Relaxed structures from a DFT study of Cl on S's site in free-standing monolayer WSSe (Janus 2H)

They can include metastable forms and reference structures, such as a clean host or a free molecule. Learned potentials proposed many of the starting structures, and made any amorphous part.

A slab (ClS35Se36W36, charge -1), relaxed in r2SCAN+rVV10:
108
Lattice="19.4011 0 0 -9.7005 16.8018 0 0 0 19" pbc="T T F"
Se 8.056 15.806 7.769
Se 3.263 1.88 7.895
Se 6.48 1.872 7.888
Se 9.71 1.864 7.887
Se 12.946 1.859 7.891
Se 16.193 1.867 7.889
Se -1.612 4.638 7.902
Se 1.624 4.666 7.876
Se 4.866 4.67 7.892
Se 8.092 4.669 7.887
Se 11.327 4.664 7.891
Se 14.567 4.651 7.901
Se -3.229 7.459 7.892
Se 0.002 7.451 7.899
Se 3.237 7.459 7.896
Se 6.474 7.471 7.887
Se 9.707 7.47 7.887
Se 12.941 7.462 7.89
Se -4.852 10.267 7.887
Se -1.619 10.26 7.887
Se 1.614 10.26 7.888
Se 4.848 10.262 7.886
Se 8.085 10.269 7.883
Se 11.315 10.27 7.888
Se -6.479 13.079 7.884
Se -3.24 13.068 7.887
Se -0.004 13.063 7.885
Se 3.229 13.062 7.88
Se 6.46 13.06 7.886
Se 9.702 13.076 7.88
Se -8.113 15.91 7.917
Se -4.858 15.873 7.885
Se -1.62 15.868 7.886
Se 1.613 15.861 7.878
Se 4.863 15.872 7.9
Se 0.043 1.854 7.969
W 3.27 0.041 9.597
W -1.616 2.808 9.611
W 4.873 2.809 9.597
W 8.098 2.803 9.584
W 11.326 2.796 9.585
W 14.559 2.779 9.595
W 1.714 2.868 9.604
W -3.225 5.597 9.599
W 0.009 5.579 9.6
W 3.226 5.594 9.596
W 6.482 5.61 9.587
W 9.705 5.601 9.585
W 12.945 5.597 9.59
W -4.85 8.4 9.587
W -1.616 8.397 9.589
W 1.619 8.397 9.589
W 4.858 8.401 9.587
W 8.089 8.403 9.584
W 11.324 8.4 9.585
W -6.47 11.206 9.582
W -3.233 11.199 9.583
W -0.006 11.195 9.583
W 3.231 11.2 9.582
W 6.465 11.193 9.584
W 9.693 11.206 9.583
W -4.857 14.005 9.584
W -1.62 13.999 9.582
W 1.616 13.997 9.58
W 4.84 13.989 9.578
W 8.065 14.032 9.582
W 11.308 14.006 9.58
W 9.49 16.702 9.565
W -3.235 16.795 9.585
W 0.003 16.793 9.582
W 3.216 16.793 9.585
W 6.555 16.752 9.579
S 16.17 1.837 11.121
S 3.283 1.884 11.136
S 6.491 1.863 11.115
S 9.71 1.861 11.111
S 12.935 1.855 11.116
S -1.615 4.668 11.137
S 4.868 4.682 11.12
S 8.094 4.668 11.115
S 11.324 4.664 11.114
S 14.559 4.654 11.12
S -3.232 7.471 11.122
S 0.002 7.462 11.117
S 3.24 7.47 11.117
S 6.476 7.474 11.116
S 9.707 7.47 11.113
S 12.939 7.467 11.116
S -4.852 10.272 11.113
S -1.619 10.266 11.115
S 1.614 10.266 11.114
S 4.848 10.266 11.113
S 8.085 10.27 11.115
S 11.315 10.273 11.11
S -6.478 13.076 11.111
S -3.238 13.068 11.11
S -0.003 13.064 11.11
S 3.229 13.064 11.113
S 6.457 13.061 11.107
S 9.693 13.075 11.106
S -8.135 15.902 11.058
S -4.845 15.865 11.122
S -1.615 15.864 11.113
S 1.611 15.858 11.118
S 4.866 15.867 11.09
Cl 0.044 1.891 11.231
S 1.627 4.695 11.159
S 8.031 15.81 11.229

A slab (ClS35Se36W36, charge -1, net moment 2 μB), relaxed in r2SCAN+rVV10:
108
Lattice="19.4011 0 0 -9.7005 16.8018 0 0 0 19" pbc="T T F"
Se 3.25 1.868 7.824
Se 6.469 1.87 7.839
Se 9.703 1.865 7.831
Se 12.936 1.866 7.839
Se 16.159 1.867 7.823
Se -1.617 4.663 7.841
Se 1.625 4.677 7.828
Se 4.856 4.669 7.837
Se 8.086 4.668 7.831
Se 11.319 4.667 7.832
Se 14.553 4.665 7.838
Se -3.233 7.463 7.838
Se 0.001 7.457 7.842
Se 3.238 7.466 7.838
Se 6.47 7.468 7.831
Se 9.703 7.468 7.832
Se 12.935 7.466 7.832
Se -4.849 10.268 7.833
Se -1.617 10.266 7.831
Se 1.617 10.266 7.831
Se 4.851 10.269 7.831
Se 8.085 10.269 7.833
Se 11.317 10.269 7.832
Se -6.47 13.071 7.839
Se -3.234 13.068 7.831
Se 0 13.068 7.831
Se 3.233 13.067 7.829
Se 6.469 13.07 7.839
Se 9.701 13.071 7.84
Se -8.088 15.871 7.842
Se -4.858 15.873 7.843
Se -1.617 15.868 7.831
Se 1.616 15.867 7.829
Se 4.858 15.872 7.844
Se 8.083 15.863 7.827
Se 0.012 1.877 7.931
W 3.23 0.017 9.543
W 16.182 0.01 9.542
W 4.848 2.797 9.538
W 8.094 2.804 9.529
W 11.312 2.801 9.53
W 14.558 2.792 9.539
W 17.695 2.814 9.545
W 1.722 2.851 9.541
W 0.01 5.591 9.542
W 3.233 5.599 9.538
W 6.475 5.604 9.53
W 9.702 5.599 9.528
W 12.932 5.601 9.531
W 16.167 5.597 9.538
W -1.612 8.406 9.531
W 1.614 8.405 9.531
W 4.86 8.406 9.529
W 8.083 8.402 9.528
W 11.322 8.403 9.529
W 14.545 8.402 9.53
W -3.231 11.202 9.528
W -0.001 11.199 9.527
W 3.233 11.203 9.527
W 6.467 11.196 9.53
W 9.701 11.2 9.532
W 12.933 11.195 9.53
W -8.086 14.004 9.54
W -4.842 14.001 9.532
W -1.619 14.001 9.527
W 1.62 14.002 9.527
W 4.841 13.999 9.531
W 8.082 14.009 9.54
W 9.674 16.726 9.546
W -3.23 16.795 9.531
W 0.002 16.799 9.528
W 3.227 16.794 9.531
S 3.268 1.865 11.091
S 6.478 1.866 11.056
S 9.702 1.864 11.058
S 12.927 1.863 11.057
S 16.137 1.857 11.095
S -1.625 4.677 11.069
S 1.633 4.692 11.084
S 4.861 4.672 11.059
S 8.088 4.668 11.058
S 11.317 4.667 11.058
S 14.545 4.667 11.061
S -3.234 7.473 11.057
S 0.002 7.469 11.058
S 3.239 7.476 11.056
S 6.471 7.47 11.058
S 9.703 7.468 11.055
S 12.934 7.468 11.059
S -4.848 10.268 11.057
S -1.616 10.27 11.059
S 1.617 10.271 11.057
S 4.849 10.27 11.057
S 8.084 10.266 11.058
S 11.318 10.266 11.059
S -6.462 13.064 11.058
S -3.229 13.066 11.059
S 0.001 13.068 11.053
S 3.229 13.066 11.059
S 6.461 13.063 11.058
S 9.699 13.063 11.062
S 8.063 15.849 11.092
S -8.078 15.857 11.071
S -4.848 15.868 11.058
S -1.613 15.866 11.058
S 1.613 15.865 11.059
S 4.849 15.867 11.055
Cl 0.006 1.873 11.177

A slab (ClS35Se36W36, charge -1), relaxed in HSE06:
108
Lattice="19.3317 0 0 -9.6658 16.7417 0 0 0 19" pbc="T T F"
Se -0.001 1.862 7.597
Se 3.178 1.893 7.801
Se 6.431 1.863 7.769
Se 9.666 1.861 7.77
Se 12.901 1.863 7.77
Se 16.154 1.892 7.802
Se -1.617 4.597 7.803
Se 1.618 4.596 7.803
Se 4.841 4.656 7.771
Se 8.056 4.651 7.771
Se 11.276 4.65 7.771
Se 14.492 4.655 7.772
Se -3.218 7.429 7.771
Se 0 7.414 7.772
Se 3.218 7.429 7.771
Se 6.445 7.442 7.771
Se 9.666 7.441 7.771
Se 12.888 7.441 7.771
Se -4.834 10.23 7.77
Se -1.611 10.223 7.773
Se 1.611 10.223 7.773
Se 4.834 10.23 7.771
Se 8.054 10.23 7.771
Se 11.277 10.23 7.771
Se -6.452 13.031 7.769
Se -3.229 13.025 7.772
Se 0 13.021 7.769
Se 3.229 13.025 7.772
Se 6.452 13.03 7.77
Se 9.666 13.011 7.771
Se -8.106 15.834 7.801
Se -4.856 15.825 7.77
Se -1.618 15.815 7.772
Se 1.619 15.815 7.772
Se 4.856 15.825 7.772
Se 8.105 15.833 7.802
W 3.207 0.008 9.469
W 6.431 0.003 9.464
W 9.666 0.002 9.461
W 12.901 0.003 9.465
W 16.125 0.008 9.47
W -0.001 0.181 9.469
W -1.457 2.701 9.471
W 1.455 2.7 9.47
W 4.849 2.818 9.472
W 8.052 2.786 9.462
W 11.28 2.786 9.463
W 14.483 2.817 9.474
W 0 5.564 9.471
W 3.255 5.581 9.474
W 6.448 5.583 9.466
W 9.666 5.58 9.464
W 12.884 5.583 9.466
W 16.078 5.581 9.474
W -4.828 8.37 9.463
W -1.607 8.358 9.465
W 1.607 8.358 9.465
W 4.828 8.37 9.464
W 8.055 8.371 9.464
W 11.277 8.371 9.464
W -6.442 11.166 9.463
W -3.223 11.16 9.462
W 0 11.16 9.461
W 3.224 11.16 9.462
W 6.442 11.166 9.464
W 9.666 11.156 9.466
W 8.071 13.922 9.473
W 11.261 13.923 9.472
W -4.842 13.961 9.464
W -1.612 13.952 9.461
W 1.612 13.952 9.461
W 4.842 13.961 9.465
S 3.192 1.879 10.976
S 6.442 1.859 10.996
S 9.666 1.859 10.988
S 12.889 1.859 10.997
S 16.139 1.878 10.979
S -1.612 4.616 10.979
S 1.613 4.615 10.977
S 8.059 4.647 10.989
S 11.274 4.648 10.99
S 4.85 4.66 11.004
S 14.483 4.66 11.005
S -3.221 7.44 10.997
S 0 7.424 10.995
S 3.221 7.44 10.998
S 6.444 7.445 10.99
S 9.666 7.44 10.989
S 12.888 7.445 10.99
S -4.832 10.232 10.989
S -1.61 10.227 10.985
S 1.61 10.227 10.986
S 4.832 10.232 10.989
S 8.051 10.229 10.99
S 11.281 10.229 10.99
S -6.444 13.023 10.996
S -3.226 13.025 10.985
S 0 13.022 10.986
S 3.226 13.024 10.985
S 6.444 13.023 10.997
S 9.666 13.002 11.004
S -8.086 15.828 10.976
S -4.848 15.82 10.993
S -1.616 15.813 10.984
S 1.615 15.813 10.985
S 4.848 15.82 10.994
S 8.088 15.828 10.977
Cl 0.001 1.862 11.403

A slab (ClS35Se36W36, charge -1, net moment 2 μB), relaxed in HSE06:
108
Lattice="19.3317 0 0 -9.6658 16.7417 0 0 0 19" pbc="T T F"
Se 16.084 1.847 7.828
Se 3.257 1.865 7.842
Se 9.668 1.858 7.847
Se 11.283 4.65 7.85
Se 1.632 4.676 7.844
Se 8.064 4.654 7.849
Se 6.451 7.446 7.849
Se 9.672 7.445 7.85
Se -4.834 10.231 7.85
Se -1.614 10.226 7.849
Se 1.608 10.227 7.847
Se 4.833 10.234 7.847
Se 8.057 10.237 7.85
Se -3.228 13.021 7.849
Se -0.006 13.017 7.845
Se 3.214 13.017 7.843
Se -1.615 15.811 7.847
Se 1.603 15.806 7.843
Se 8.03 15.795 7.827
Se 6.454 1.866 7.853
Se 12.883 1.856 7.853
Se -1.592 4.627 7.877
Se 14.508 4.642 7.858
Se 4.849 4.659 7.855
Se -3.217 7.427 7.854
Se 0.002 7.431 7.858
Se 3.232 7.445 7.853
Se 12.893 7.437 7.851
Se 11.276 10.237 7.851
Se -6.453 13.032 7.854
Se 6.438 13.019 7.853
Se 9.663 13.034 7.859
Se -8.065 15.841 7.878
Se -4.84 15.818 7.858
Se 4.824 15.807 7.858
Se 0.027 1.876 7.967
W 8.068 2.794 9.542
W 11.274 2.788 9.543
W 6.46 5.59 9.544
W 9.673 5.583 9.542
W 12.891 5.576 9.545
W -4.831 8.369 9.543
W -1.61 8.37 9.545
W 1.611 8.376 9.544
W 4.842 8.38 9.542
W 8.06 8.376 9.542
W 11.282 8.374 9.542
W -6.445 11.164 9.543
W -3.222 11.161 9.541
W -0.003 11.159 9.539
W 3.217 11.161 9.539
W 6.44 11.159 9.543
W 9.664 11.166 9.545
W -1.614 13.949 9.539
W 1.605 13.948 9.537
W 4.817 13.941 9.542
W -4.833 13.952 9.545
W -3.217 16.739 9.544
W -0.002 16.737 9.539
W 3.205 16.733 9.542
W 3.247 0.036 9.561
W 17.598 2.746 9.565
W 4.849 2.79 9.553
W 14.496 2.766 9.553
W 1.759 2.872 9.562
W -3.219 5.575 9.552
W 0.041 5.584 9.561
W 3.23 5.594 9.553
W -8.058 13.957 9.551
W 8.033 13.961 9.553
W 6.437 16.737 9.555
W 9.564 16.658 9.564
S 12.872 1.85 11.07
S 16.052 1.824 11.126
S 3.284 1.865 11.112
S 6.466 1.86 11.069
S 9.668 1.855 11.067
S -1.608 4.64 11.062
S 11.28 4.649 11.069
S 14.498 4.642 11.07
S 1.645 4.699 11.11
S 4.855 4.663 11.069
S 8.066 4.654 11.068
S -3.221 7.439 11.071
S 0.004 7.45 11.073
S 6.452 7.449 11.068
S 9.672 7.444 11.067
S 12.891 7.44 11.068
S 3.232 7.459 11.069
S -4.832 10.232 11.066
S -1.612 10.232 11.067
S 1.608 10.234 11.067
S 4.83 10.235 11.067
S 8.055 10.234 11.069
S 11.277 10.235 11.068
S -6.445 13.023 11.071
S -3.222 13.019 11.067
S -0.005 13.018 11.064
S 3.209 13.016 11.068
S 6.427 13.012 11.07
S 9.658 13.026 11.07
S -8.063 15.821 11.061
S -4.822 15.81 11.074
S -1.609 15.807 11.068
S 1.6 15.803 11.068
S 4.812 15.8 11.066
S 7.994 15.779 11.127
Cl 0.032 1.881 11.173

A slab (ClS35Se36W36, charge -1), relaxed in HSE06:
108
Lattice="19.3317 0 0 -9.6658 16.7417 0 0 0 19" pbc="T T F"
Se 0 1.894 7.614
Se -4.828 10.223 7.64
Se -1.608 10.224 7.65
Se 1.608 10.224 7.65
Se 4.828 10.222 7.641
Se 8.051 10.215 7.632
Se 11.281 10.215 7.632
Se -6.435 13.01 7.617
Se -3.218 13.022 7.638
Se 0 13.024 7.646
Se 3.219 13.022 7.639
Se 6.435 13.01 7.617
Se 9.666 13.002 7.607
Se -8.039 15.79 7.567
Se -4.838 15.824 7.64
Se 4.838 15.825 7.64
Se 8.04 15.79 7.568
Se 3.169 1.892 7.699
Se 6.419 1.867 7.675
Se 9.666 1.863 7.667
Se 12.912 1.867 7.676
Se 16.163 1.892 7.699
Se -1.603 4.598 7.735
Se 1.604 4.598 7.736
Se 4.825 4.641 7.676
Se 8.051 4.643 7.668
Se 11.281 4.643 7.668
Se 14.507 4.641 7.676
Se -3.215 7.431 7.658
Se 0 7.419 7.667
Se 3.215 7.43 7.658
Se 6.439 7.427 7.657
Se 9.666 7.427 7.652
Se 12.893 7.427 7.657
Se -1.613 15.82 7.656
Se 1.614 15.82 7.656
W -9.665 16.739 9.185
W -4.829 8.373 9.344
W 4.829 8.373 9.344
W 8.054 8.367 9.339
W 11.277 8.367 9.339
W -6.445 11.161 9.323
W -3.223 11.163 9.334
W 0 11.164 9.34
W 3.224 11.163 9.334
W 6.445 11.161 9.323
W 9.666 11.153 9.314
W 8.057 13.945 9.289
W 11.275 13.945 9.289
W -4.839 13.951 9.322
W -1.612 13.951 9.338
W 1.613 13.951 9.338
W 4.839 13.951 9.322
W -6.476 16.721 9.322
W -3.232 16.737 9.35
W 3.233 16.737 9.35
W 6.476 16.722 9.322
W -1.507 2.733 9.442
W 1.506 2.731 9.442
W 4.821 2.8 9.381
W 8.05 2.785 9.361
W 11.282 2.785 9.361
W 14.511 2.8 9.381
W 0 5.594 9.393
W 3.242 5.595 9.373
W 6.441 5.575 9.361
W 9.666 5.576 9.355
W 12.891 5.576 9.361
W 16.09 5.595 9.373
W -1.608 8.371 9.353
W 1.609 8.371 9.353
W 0 16.74 9.352
S -6.459 13.03 10.84
S 6.46 13.03 10.841
S 9.666 13.024 10.82
S -8.119 15.832 10.809
S 8.121 15.833 10.808
S 3.198 1.818 10.889
S 6.436 1.849 10.887
S 12.896 1.849 10.887
S 16.134 1.818 10.889
S 9.666 1.853 10.884
S 8.056 4.648 10.885
S 11.276 4.648 10.885
S -1.629 4.677 10.897
S 1.629 4.676 10.896
S 4.837 4.656 10.903
S 14.495 4.656 10.903
S 6.445 7.448 10.872
S 9.666 7.445 10.87
S 12.887 7.448 10.872
S -3.226 7.462 10.887
S 0 7.464 10.897
S 3.226 7.461 10.887
S -4.838 10.241 10.86
S -1.614 10.241 10.866
S 1.614 10.241 10.866
S 4.839 10.241 10.86
S 8.057 10.238 10.851
S 11.275 10.238 10.851
S -3.232 13.024 10.856
S 0 13.023 10.865
S 3.233 13.024 10.856
S -4.861 15.802 10.854
S -1.617 15.805 10.872
S 1.617 15.805 10.872
S 4.861 15.802 10.855
Cl -0.001 2.267 11.433

A slab (ClS35Se36W36, charge -1), relaxed in HSE06:
108
Lattice="19.3317 0 0 -9.6658 16.7417 0 0 0 19" pbc="T T F"
Se 16.078 1.844 7.831
Se 8.025 15.792 7.83
Se 3.257 1.87 7.85
Se 6.455 1.867 7.859
Se 9.668 1.858 7.854
Se 12.881 1.855 7.86
Se -1.586 4.624 7.885
Se 11.285 4.65 7.856
Se 14.51 4.64 7.866
Se 1.637 4.674 7.851
Se 4.853 4.661 7.86
Se 8.066 4.655 7.856
Se -3.216 7.426 7.861
Se 0.003 7.43 7.863
Se 3.233 7.446 7.859
Se 6.453 7.448 7.856
Se 9.674 7.445 7.857
Se 12.894 7.437 7.859
Se -4.834 10.231 7.857
Se -1.614 10.225 7.856
Se 1.608 10.227 7.854
Se 4.833 10.234 7.854
Se 8.058 10.238 7.857
Se 11.277 10.238 7.859
Se -6.454 13.035 7.861
Se -3.229 13.022 7.856
Se -0.007 13.017 7.853
Se 3.212 13.016 7.851
Se 6.436 13.018 7.86
Se 9.663 13.036 7.866
Se -8.066 15.847 7.886
Se -4.841 15.819 7.863
Se -1.616 15.811 7.854
Se 1.602 15.806 7.85
Se 4.821 15.804 7.864
Se 0.023 1.873 7.975
W 8.069 2.794 9.549
W 11.273 2.788 9.55
W 9.675 5.583 9.549
W -4.83 8.368 9.55
W 4.843 8.38 9.549
W 8.062 8.378 9.549
W 11.283 8.375 9.55
W -3.222 11.161 9.548
W -0.003 11.158 9.547
W 3.217 11.161 9.546
W -1.615 13.95 9.547
W 1.603 13.947 9.545
W 4.815 13.94 9.549
W -0.003 16.737 9.546
W 3.203 16.732 9.549
W 3.253 0.043 9.568
W 17.589 2.736 9.571
W 4.852 2.794 9.559
W 14.495 2.764 9.56
W 1.758 2.873 9.569
W -3.216 5.573 9.558
W 0.051 5.585 9.568
W 3.234 5.595 9.559
W 6.463 5.591 9.551
W 12.892 5.575 9.552
W -1.609 8.368 9.552
W 1.611 8.375 9.551
W -6.444 11.165 9.55
W 6.44 11.159 9.55
W 9.664 11.168 9.552
W -8.058 13.961 9.558
W -4.834 13.954 9.552
W 8.03 13.961 9.56
W -3.218 16.74 9.551
W 6.432 16.735 9.561
W 9.552 16.656 9.572
S 12.87 1.849 11.078
S 16.046 1.818 11.137
S 3.285 1.871 11.117
S 6.467 1.861 11.076
S 9.668 1.855 11.075
S -1.603 4.634 11.065
S 11.281 4.649 11.076
S 14.5 4.64 11.076
S 1.652 4.698 11.116
S 4.859 4.665 11.077
S 8.068 4.654 11.075
S -3.219 7.437 11.078
S 0.006 7.449 11.082
S 6.454 7.45 11.075
S 9.673 7.445 11.074
S 12.893 7.439 11.075
S 3.234 7.46 11.076
S -4.832 10.231 11.074
S -1.612 10.231 11.075
S 1.608 10.233 11.075
S 4.83 10.235 11.075
S 8.056 10.235 11.077
S 11.278 10.236 11.075
S -6.446 13.026 11.078
S -3.223 13.02 11.074
S -0.006 13.018 11.072
S 3.208 13.015 11.075
S 6.425 13.012 11.078
S 9.658 13.028 11.077
S -8.065 15.828 11.065
S -4.822 15.812 11.082
S -1.61 15.808 11.075
S 1.599 15.802 11.075
S 4.809 15.798 11.073
S 7.986 15.778 11.137
Cl 0.038 1.882 11.17

A slab (ClS35Se36W36, charge -2, net moment 1 μB), relaxed in r2SCAN+rVV10:
108
Lattice="19.4011 0 0 -9.7005 16.8018 0 0 0 19" pbc="T T F"
Se 0 1.85 7.496
Se -4.844 10.259 7.646
Se 4.845 10.26 7.646
Se 8.08 10.26 7.635
Se 11.322 10.26 7.635
Se -6.457 13.062 7.621
Se -3.23 13.07 7.642
Se 0.001 13.067 7.648
Se 3.231 13.071 7.643
Se 6.458 13.062 7.621
Se 9.701 13.056 7.607
Se -8.067 15.852 7.568
Se -4.86 15.891 7.641
Se 4.861 15.891 7.641
Se 8.068 15.852 7.568
Se 3.166 1.928 7.714
Se 6.455 1.868 7.653
Se 9.701 1.866 7.66
Se 12.947 1.868 7.653
Se 16.236 1.928 7.714
Se -1.619 4.606 7.729
Se 1.62 4.606 7.729
Se 4.854 4.665 7.671
Se 8.085 4.662 7.662
Se 11.317 4.662 7.662
Se 14.548 4.665 7.671
Se 0.001 7.429 7.67
Se -3.222 7.455 7.652
Se 3.223 7.455 7.652
Se 6.465 7.46 7.656
Se 9.701 7.46 7.651
Se 12.937 7.46 7.656
Se -1.612 10.256 7.656
Se 1.613 10.256 7.656
Se -1.62 15.873 7.654
Se 1.621 15.873 7.655
W 0.001 0.014 9.188
W -4.839 8.4 9.35
W 4.84 8.4 9.35
W 8.086 8.404 9.343
W 11.316 8.404 9.343
W -6.467 11.206 9.33
W -3.234 11.204 9.342
W 0 11.203 9.348
W 3.235 11.204 9.342
W 6.468 11.206 9.33
W 9.701 11.201 9.322
W -4.856 14.009 9.329
W -1.616 14.001 9.344
W 1.617 14.001 9.344
W 4.857 14.009 9.329
W 8.087 13.999 9.298
W 11.315 13.999 9.297
W -6.502 16.796 9.325
W 6.503 16.796 9.325
W 6.459 0.004 9.35
W 12.943 0.004 9.35
W -1.398 2.711 9.42
W 1.399 2.71 9.42
W 4.882 2.816 9.373
W 8.079 2.787 9.357
W 11.323 2.787 9.357
W 14.52 2.816 9.373
W 0 5.593 9.394
W 3.273 5.621 9.372
W 6.472 5.599 9.361
W 9.701 5.599 9.355
W 12.93 5.599 9.361
W 16.129 5.62 9.373
W -1.614 8.392 9.36
W 1.615 8.392 9.36
W 0 16.799 9.352
S 9.701 13.077 10.833
S -8.143 15.896 10.814
S 8.145 15.896 10.814
S 3.189 1.87 10.859
S 6.471 1.853 10.901
S 9.701 1.859 10.886
S 12.931 1.853 10.901
S 16.213 1.87 10.859
S -1.642 4.663 10.896
S 1.643 4.663 10.896
S 4.868 4.673 10.901
S 8.09 4.661 10.885
S 11.312 4.661 10.885
S 14.534 4.673 10.902
S -3.234 7.482 10.9
S 0.001 7.468 10.904
S 3.235 7.482 10.9
S 6.47 7.478 10.877
S 9.701 7.474 10.875
S 12.932 7.478 10.877
S -4.854 10.276 10.868
S -1.618 10.273 10.876
S 1.619 10.273 10.876
S 4.855 10.276 10.868
S 8.086 10.28 10.86
S 11.316 10.28 10.86
S -6.48 13.083 10.851
S -3.243 13.075 10.866
S 0 13.07 10.875
S 3.244 13.075 10.867
S 6.481 13.083 10.851
S -4.88 15.873 10.86
S -1.622 15.864 10.877
S 1.623 15.864 10.877
S 4.881 15.874 10.861
Cl 0 2.154 11.504

A slab (ClS35Se36W36, charge -2, net moment 1 μB), relaxed in r2SCAN+rVV10:
108
Lattice="19.4011 0 0 -9.7005 16.8018 0 0 0 19" pbc="T T F"
Se 3.26 1.857 7.822
Se 16.13 1.85 7.795
Se 6.463 1.867 7.886
Se 9.699 1.859 7.87
Se 12.938 1.868 7.888
Se -1.607 4.663 7.893
Se 1.619 4.672 7.89
Se 4.855 4.67 7.876
Se 8.086 4.662 7.877
Se 11.317 4.66 7.877
Se 14.551 4.667 7.873
Se -3.239 7.454 7.879
Se -0.001 7.458 7.873
Se 3.242 7.46 7.88
Se 6.469 7.463 7.873
Se 9.701 7.466 7.88
Se 12.935 7.459 7.875
Se -4.852 10.267 7.877
Se -1.619 10.259 7.879
Se 1.617 10.26 7.879
Se 4.852 10.269 7.877
Se 8.085 10.271 7.88
Se 11.316 10.269 7.881
Se -6.471 13.074 7.884
Se -3.235 13.063 7.87
Se -0.002 13.064 7.877
Se 3.231 13.063 7.869
Se 6.468 13.075 7.883
Se 9.698 13.08 7.888
Se -8.097 15.882 7.883
Se -4.861 15.873 7.889
Se -1.618 15.864 7.874
Se 1.614 15.864 7.872
Se 4.857 15.873 7.887
Se 8.094 15.882 7.879
Se -0.006 1.922 7.994
W 3.226 0.04 9.582
W 16.172 0.051 9.578
W 1.791 2.799 9.587
W 4.821 2.775 9.581
W 8.097 2.794 9.574
W 11.299 2.794 9.575
W 14.594 2.766 9.579
W 17.579 2.768 9.584
W 0.014 5.618 9.587
W 3.241 5.597 9.582
W 6.476 5.6 9.573
W 9.701 5.594 9.574
W 12.928 5.594 9.573
W 16.166 5.592 9.579
W -1.61 8.393 9.575
W 1.608 8.395 9.575
W 4.864 8.402 9.573
W 8.076 8.399 9.574
W 11.326 8.398 9.575
W 14.54 8.398 9.573
W -3.234 11.203 9.572
W -0.001 11.195 9.572
W 3.232 11.204 9.571
W 6.468 11.198 9.575
W 9.7 11.205 9.578
W 12.932 11.197 9.576
W -8.086 14.014 9.585
W -4.838 13.996 9.576
W -1.627 13.996 9.571
W 1.623 13.997 9.57
W 4.834 13.995 9.575
W 8.08 14.016 9.584
W -3.228 16.792 9.573
W -0.001 16.797 9.571
W 3.223 16.791 9.572
W 9.697 16.764 9.591
S 6.472 1.862 11.095
S 9.698 1.857 11.106
S 12.929 1.863 11.091
S -1.623 4.662 11.091
S 1.636 4.677 11.104
S 4.864 4.661 11.101
S 8.087 4.662 11.101
S 11.315 4.661 11.101
S 14.543 4.656 11.1
S -3.238 7.465 11.099
S -0.001 7.476 11.112
S 3.24 7.473 11.099
S 6.469 7.463 11.104
S 9.701 7.467 11.098
S 12.935 7.459 11.104
S -4.85 10.266 11.1
S -1.619 10.264 11.099
S 1.617 10.265 11.099
S 4.849 10.269 11.1
S 8.083 10.267 11.102
S 11.317 10.266 11.103
S -6.463 13.068 11.103
S -3.231 13.062 11.106
S -0.002 13.065 11.095
S 3.228 13.063 11.106
S 6.46 13.069 11.102
S 9.698 13.074 11.106
S -8.077 15.869 11.118
S -4.853 15.869 11.096
S -1.615 15.861 11.101
S 1.612 15.861 11.101
S 4.851 15.87 11.092
S 8.07 15.87 11.118
S 3.285 1.842 11.182
S 16.105 1.831 11.205
Cl -0.003 1.914 11.181

A slab (ClS35Se36W36, charge -2, net moment 1 μB), relaxed in r2SCAN+rVV10:
108
Lattice="19.4011 0 0 -9.7005 16.8018 0 0 0 19" pbc="T T F"
Se 0.002 1.846 7.493
Se 6.456 1.866 7.648
Se 12.948 1.866 7.647
Se -3.22 7.454 7.647
Se 3.224 7.454 7.647
Se 9.702 7.46 7.645
Se -4.843 10.26 7.642
Se 4.847 10.26 7.641
Se 8.082 10.261 7.631
Se 11.323 10.261 7.632
Se -6.456 13.062 7.62
Se -3.23 13.07 7.64
Se 0.002 13.066 7.644
Se 3.233 13.07 7.639
Se 6.46 13.062 7.619
Se 9.703 13.056 7.607
Se -8.066 15.852 7.569
Se -4.859 15.89 7.64
Se 1.622 15.872 7.65
Se 4.863 15.89 7.638
Se 8.07 15.851 7.568
Se 3.166 1.927 7.713
Se 9.702 1.865 7.654
Se 16.238 1.927 7.712
Se -1.617 4.605 7.722
Se 1.622 4.604 7.725
Se 4.856 4.664 7.665
Se 8.086 4.661 7.656
Se 11.319 4.661 7.655
Se 14.549 4.664 7.664
Se 0.002 7.427 7.665
Se 6.467 7.46 7.651
Se 12.938 7.46 7.65
Se -1.611 10.256 7.651
Se 1.614 10.255 7.651
Se -1.619 15.872 7.65
W 0.002 0.012 9.189
W 6.461 0.003 9.347
W 12.944 0.003 9.346
W 9.702 5.598 9.349
W -4.838 8.399 9.344
W 4.841 8.399 9.344
W 8.088 8.404 9.338
W 11.317 8.404 9.338
W -6.465 11.205 9.328
W -3.233 11.203 9.338
W 0.002 11.202 9.343
W 3.236 11.203 9.337
W 6.468 11.205 9.327
W 9.702 11.2 9.32
W -4.855 14.008 9.327
W -1.615 14 9.34
W 1.618 14 9.34
W 4.859 14.008 9.326
W 8.088 13.998 9.298
W 11.316 13.998 9.298
W -6.501 16.795 9.325
W 0.002 16.798 9.347
W 6.505 16.795 9.324
W -1.395 2.711 9.415
W 1.397 2.71 9.417
W 4.884 2.817 9.369
W 8.08 2.786 9.352
W 11.324 2.786 9.351
W 14.52 2.816 9.367
W 0.002 5.591 9.389
W 3.275 5.62 9.367
W 6.474 5.598 9.355
W 12.931 5.598 9.354
W 16.13 5.619 9.366
W -1.613 8.391 9.354
W 1.617 8.391 9.354
S 6.481 13.082 10.849
S 9.702 13.075 10.833
S -8.141 15.895 10.816
S 8.145 15.895 10.815
S 3.19 1.873 10.856
S 6.472 1.853 10.897
S 9.703 1.859 10.879
S 12.932 1.853 10.895
S 16.215 1.872 10.854
S -1.641 4.661 10.891
S 1.645 4.663 10.892
S 4.87 4.673 10.897
S 8.092 4.66 10.879
S 11.314 4.66 10.879
S 14.535 4.672 10.895
S -3.233 7.48 10.894
S 0.002 7.466 10.898
S 3.237 7.481 10.895
S 6.471 7.477 10.872
S 9.702 7.472 10.87
S 12.933 7.476 10.872
S -4.852 10.274 10.865
S -1.616 10.271 10.871
S 1.62 10.271 10.871
S 4.856 10.275 10.864
S 8.087 10.278 10.857
S 11.317 10.278 10.857
S -6.477 13.082 10.85
S -3.241 13.074 10.863
S 0.002 13.069 10.871
S 3.245 13.074 10.862
S -4.877 15.873 10.859
S -1.62 15.863 10.873
S 1.624 15.863 10.872
S 4.881 15.873 10.858
Cl 0 2.154 11.507
